Relaxed crystal structures

AgYS2 (I41md), relaxed in r2SCAN:
{"group": "I4_1md", "cell": {"a": 5.425, "c": 11.957}, "sites": [["Y", "4a", 0, 0, 0], ["Ag", "4a", 0, 0, 0.4628], ["S", "4a", 0, 0, 0.2317], ["S", "4a", 0, 0, 0.7727]]}

YInS2 (R-3m), relaxed in PBE:
{"group": "R-3m", "cell": {"a": 3.999, "c": 22.521}, "sites": [["Y", "3a", 0, 0, 0], ["In", "3b", 0, 0, 0.5], ["S", "6c", 0, 0, 0.2664]]}

AgYS2 (Fd-3m), relaxed in r2SCAN:
{"group": "Fd-3m", "origin": 2, "cell": {"a": 11.15}, "sites": [["Y", "16c", 0, 0, 0], ["Ag", "16d", 0.5, 0.5, 0.5], ["S", "32e", 0.2461, 0.2461, 0.2461]]}

NaYS2 (Fd-3m), relaxed in r2SCAN:
{"group": "Fd-3m", "origin": 2, "cell": {"a": 11.299}, "sites": [["Y", "16c", 0, 0, 0], ["Na", "16d", 0.5, 0.5, 0.5], ["S", "32e", 0.2434, 0.2434, 0.2434]]}

NaAgY2S4 (Imma), relaxed in r2SCAN:
{"group": "Imma", "cell": {"a": 7.853, "b": 7.987, "c": 11.242}, "sites": [["Y", "4a", 0, 0, 0], ["Y", "4c", 0.25, 0.25, 0.25], ["Ag", "4b", 0, 0, 0.5], ["Na", "4d", 0.25, 0.25, 0.75], ["S", "8h", 0, 0.0116, 0.2437], ["S", "8i", 0.242, 0.25, 0.0052]]}

NaAgY2S4 (R-3m), relaxed in r2SCAN:
{"group": "R-3m", "cell": {"a": 3.99, "c": 38.422}, "sites": [["Ag", "3a", 0, 0, 0], ["Na", "3b", 0, 0, 0.5], ["Y", "6c", 0, 0, 0.2527], ["S", "6c", 0, 0, 0.1199], ["S", "6c", 0, 0, 0.3752]]}

KYS2 (R-3m), relaxed in PBE:
{"group": "R-3m", "cell": {"a": 4.053, "c": 22.086}, "sites": [["Y", "3a", 0, 0, 0], ["K", "3b", 0, 0, 0.5], ["S", "6c", 0, 0, 0.2661]]}

KAgY2S4 (R-3m), relaxed in r2SCAN:
{"group": "R-3m", "cell": {"a": 4.024, "c": 40.421}, "sites": [["Ag", "3a", 0, 0, 0], ["K", "3b", 0, 0, 0.5], ["Y", "6c", 0, 0, 0.2575], ["S", "6c", 0, 0, 0.1128], ["S", "6c", 0, 0, 0.3727]]}

LiAgY2S4 (R-3m), relaxed in r2SCAN:
{"group": "R-3m", "cell": {"a": 3.957, "c": 37.206}, "sites": [["Ag", "3a", 0, 0, 0], ["Li", "3b", 0, 0, 0.5], ["Y", "6c", 0, 0, 0.2491], ["S", "6c", 0, 0, 0.1252], ["S", "6c", 0, 0, 0.3771]]}

Li2YBiS4 (R-3m), relaxed in PBE:
{"group": "R-3m", "cell": {"a": 3.942, "c": 37.579}, "sites": [["Y", "3a", 0, 0, 0], ["Bi", "3b", 0, 0, 0.5], ["Li", "6c", 0, 0, 0.2519], ["S", "6c", 0, 0, 0.1218], ["S", "6c", 0, 0, 0.3741]]}

Ag2YBiS4 (R-3m), relaxed in PBE:
{"group": "R-3m", "cell": {"a": 4.034, "c": 37.552}, "sites": [["Y", "3a", 0, 0, 0], ["Bi", "3b", 0, 0, 0.5], ["Ag", "6c", 0, 0, 0.253], ["S", "6c", 0, 0, 0.1227], ["S", "6c", 0, 0, 0.3726]]}

Ag2YBiS4 (P3m1), relaxed in PBE:
{"group": "P3m1", "cell": {"a": 4.081, "c": 13.495}, "sites": [["Ag", "1a", 0, 0, 0], ["Ag", "1a", 0, 0, 0.4866], ["Y", "1b", "1/3", "2/3", 0.2034], ["Bi", "1b", "1/3", "2/3", 0.7056], ["S", "1a", 0, 0, 0.3025], ["S", "1a", 0, 0, 0.8153], ["S", "1c", "2/3", "1/3", 0.0876], ["S", "1c", "2/3", "1/3", 0.5774]]}
